Relaxed crystal structures

LiCoBr2F (Amm2), relaxed in r2SCAN+U:
{"group": "Amm2", "cell": {"a": 9.439, "b": 3.502, "c": 6.001}, "sites": [["Li", "2a", 0, 0, 0], ["Co", "2b", 0.5, 0, 0.3476], ["Br", "4c", 0.3263, 0, 0.0065], ["F", "2a", 0, 0, 0.6671]]}

LiCoBr2F (C2/m), relaxed in r2SCAN+U:
{"group": "C2/m", "cell": {"a": 12.433, "b": 3.723, "c": 8.726, "beta": 106.14}, "sites": [["Li", "4i", 0.3324, 0, 0.4964], ["F", "4i", 0.2044, 0, 0.5795], ["Co", "4i", 0.183, 0, 0.8076], ["Br", "4i", 0.1683, 0, 0.1051], ["Br", "4i", 0.5373, 0, 0.7208]]}

CoBr2 (P42/nmc), relaxed in r2SCAN+U:
{"group": "P4_2/nmc", "origin": 1, "cell": {"a": 3.887, "c": 11.893}, "sites": [["Co", "2a", 0, 0, 0], ["Br", "4d", 0, 0.5, 0.1228]]}

LiCoBr2F (P21/m), relaxed in r2SCAN+U:
{"group": "P2_1/m", "cell": {"a": 6.439, "b": 3.821, "c": 62.941, "beta": 86.62}, "sites": [["Li", "2e", 0.2458, 0.75, 0.0756], ["F", "2e", 0.2579, 0.25, 0.0819], ["Li", "2e", 0.5339, 0.25, 0.0659], ["F", "2e", 0.5205, 0.75, 0.0646], ["Li", "2e", 0.8152, 0.75, 0.056], ["F", "2e", 0.8187, 0.25, 0.0545], ["Li", "2e", 0.113, 0.25, 0.0457], ["F", "2e", 0.1261, 0.75, 0.0477], ["Li", "2e", 0.4331, 0.75, 0.0355], ["F", "2e", 0.4245, 0.25, 0.0357], ["Li", "2e", 0.7342, 0.25, 0.0253], ["F", "2e", 0.7375, 0.75, 0.0247], ["Li", "2e", 0.0397, 0.75, 0.015], ["F", "2e", 0.0424, 0.25, 0.0154], ["Li", "2e", 0.3468, 0.25, 0.0053], ["F", "2e", 0.3459, 0.75, 0.0053], ["Co", "2e", 0.1074, 0.25, 0.1122], ["Co", "2e", 0.1318, 0.75, 0.1637], ["Co", "2e", 0.1312, 0.25, 0.2154], ["Co", "2e", 0.1174, 0.75, 0.2672], ["Co", "2e", 0.0963, 0.25, 0.3189], ["Co", "2e", 0.071, 0.75, 0.3706], ["Co", "2e", 0.0434, 0.25, 0.4224], ["Co", "2e", 0.0146, 0.75, 0.4741], ["Br", "2e", 0.3445, 0.75, 0.1265], ["Br", "2e", 0.8838, 0.75, 0.0986], ["Br", "2e", 0.355, 0.25, 0.1794], ["Br", "2e", 0.9062, 0.25, 0.1489], ["Br", "2e", 0.3496, 0.75, 0.2318], ["Br", "2e", 0.9105, 0.75, 0.1995], ["Br", "2e", 0.333, 0.25, 0.284], ["Br", "2e", 0.9004, 0.25, 0.2507], ["Br", "2e", 0.3103, 0.75, 0.3359], ["Br", "2e", 0.8815, 0.75, 0.3021], ["Br", "2e", 0.2841, 0.25, 0.3878], ["Br", "2e", 0.8575, 0.25, 0.3536], ["Br", "2e", 0.256, 0.75, 0.4396], ["Br", "2e", 0.8306, 0.75, 0.4053], ["Br", "2e", 0.227, 0.25, 0.4913], ["Br", "2e", 0.8021, 0.25, 0.4569]]}

LiCoBr2F (C2/m), relaxed in r2SCAN+U:
{"group": "C2/m", "cell": {"a": 19.551, "b": 3.814, "c": 39.233, "beta": 88.08}, "sites": [["Li", "2a", 0, 0, 0], ["Li", "4i", 0.1999, 0, -0.0003], ["Li", "4i", 0.3999, 0, 0.0005], ["F", "2b", 0, 0.5, 0], ["F", "4i", 0.1, 0, -0.0006], ["F", "4i", 0.2999, 0, 0.0004], ["F", "4i", -0.003, 0, 0.0527], ["F", "4i", 0.196, 0, 0.0521], ["F", "4i", 0.3965, 0, 0.0531], ["F", "4i", 0.5967, 0, 0.0515], ["F", "4i", 0.7961, 0, 0.053], ["Li", "4i", 0.0967, 0, 0.0504], ["Li", "4i", 0.2963, 0, 0.0515], ["Li", "4i", 0.4968, 0, 0.051], ["Li", "4i", 0.6964, 0, 0.0506], ["Li", "4i", 0.8966, 0, 0.0517], ["Co", "2c", 0, 0, 0.5], ["Co", "4i", 0.3333, 0, 0.5], ["Br", "4i", 0.2246, 0, 0.4636], ["Br", "4i", 0.558, 0, 0.4636], ["Br", "4i", 0.8913, 0, 0.4636], ["Co", "4i", 0.0101, 0, 0.337], ["Co", "4i", 0.3434, 0, 0.337], ["Co", "4i", 0.6768, 0, 0.337], ["Br", "4i", 0.1188, 0, 0.3735], ["Br", "4i", 0.4521, 0, 0.3735], ["Br", "4i", 0.7855, 0, 0.3735], ["Br", "4i", 0.2347, 0, 0.3006], ["Br", "4i", 0.5681, 0, 0.3006], ["Br", "4i", 0.9014, 0, 0.3006], ["Co", "4i", 0.0202, 0, 0.1742], ["Co", "4i", 0.3535, 0, 0.1739], ["Co", "4i", 0.687, 0, 0.1741], ["Br", "4i", 0.1291, 0, 0.2105], ["Br", "4i", 0.4621, 0, 0.2105], ["Br", "4i", 0.7957, 0, 0.2105], ["Br", "4i", 0.245, 0, 0.1376], ["Br", "4i", 0.5781, 0, 0.1378], ["Br", "4i", 0.9115, 0, 0.1375]]}

LiCoBr2F (C2/m), relaxed in r2SCAN+U:
{"group": "C2/m", "cell": {"a": 14.725, "b": 3.812, "c": 55.742, "beta": 90.47}, "sites": [["F", "4i", 0.9622, 0, 0.0779], ["F", "4i", 0.7553, 0, 0.0636], ["F", "4i", 0.5583, 0, 0.0538], ["F", "4i", 0.3711, 0, 0.0465], ["F", "4i", 0.1737, 0, 0.0358], ["F", "4i", 0.9805, 0, 0.0251], ["F", "4i", 0.7899, 0, 0.0148], ["F", "4i", 0.5965, 0, 0.0047], ["Li", "4i", 0.4559, 0, 0.073], ["Li", "4i", 0.2586, 0, 0.0652], ["Li", "4i", 0.0585, 0, 0.0533], ["Li", "4i", 0.8621, 0, 0.0455], ["Li", "4i", 0.6743, 0, 0.0373], ["Li", "4i", 0.4822, 0, 0.0245], ["Li", "4i", 0.2881, 0, 0.0147], ["Li", "4i", 0.0976, 0, 0.0049], ["Co", "4i", 0.9459, 0, 0.115], ["Co", "4i", 0.562, 0, 0.1652], ["Co", "4i", 0.1698, 0, 0.2165], ["Co", "4i", 0.776, 0, 0.268], ["Co", "4i", 0.3818, 0, 0.3195], ["Co", "4i", 0.9872, 0, 0.371], ["Co", "4i", 0.5924, 0, 0.4226], ["Co", "4i", 0.1975, 0, 0.4742], ["Br", "4i", 0.5724, 0, 0.1181], ["Br", "4i", 0.3318, 0, 0.1099], ["Br", "4i", 0.1825, 0, 0.1699], ["Br", "4i", 0.9416, 0, 0.1612], ["Br", "4i", 0.7904, 0, 0.2215], ["Br", "4i", 0.5492, 0, 0.2117], ["Br", "4i", 0.3967, 0, 0.273], ["Br", "4i", 0.1555, 0, 0.2629], ["Br", "4i", 1.0024, 0, 0.3246], ["Br", "4i", 0.7612, 0, 0.3144], ["Br", "4i", 0.6078, 0, 0.3762], ["Br", "4i", 0.3666, 0, 0.3659], ["Br", "4i", 0.213, 0, 0.4278], ["Br", "4i", 0.9718, 0, 0.4174], ["Br", "4i", 0.8181, 0, 0.4794], ["Br", "4i", 0.5769, 0, 0.469]]}

LiCoBr2F (P-1), relaxed in r2SCAN+U:
{"group": "P-1", "cell": {"a": 6.511, "b": 7.332, "c": 7.587, "alpha": 51.59, "beta": 49.86, "gamma": 52.96}, "sites": [["Li", "2i", 0.3168, 0.3053, 0.5796], ["Co", "2i", 0.1954, 0.1598, 0.151], ["F", "2i", 0.5816, 0.9101, 0.1633], ["Br", "2i", 0.2837, 0.5821, 0.8724], ["Br", "2i", 1.0043, 0.2175, 0.5421]]}

LiCoBr2Cl (P-1), relaxed in r2SCAN+U:
{"group": "P-1", "cell": {"a": 7.097, "b": 7.124, "c": 7.019, "alpha": 55.33, "beta": 54.68, "gamma": 54.52}, "sites": [["Li", "2i", 0.3592, 0.3282, 0.3776], ["Co", "2i", 0.1685, 0.1576, 0.1546], ["Cl", "2i", 0.5621, 0.9409, 0.2299], ["Br", "2i", 0.2371, 0.5707, 0.9318], ["Br", "2i", 0.9353, 0.2347, 0.5754]]}

CoBr2 (Ibam), relaxed in r2SCAN+U:
{"group": "Ibam", "cell": {"a": 10.641, "b": 5.89, "c": 6.324}, "sites": [["Co", "4a", 0, 0, 0.25], ["Br", "8j", 0.1216, 0.2239, 0]]}
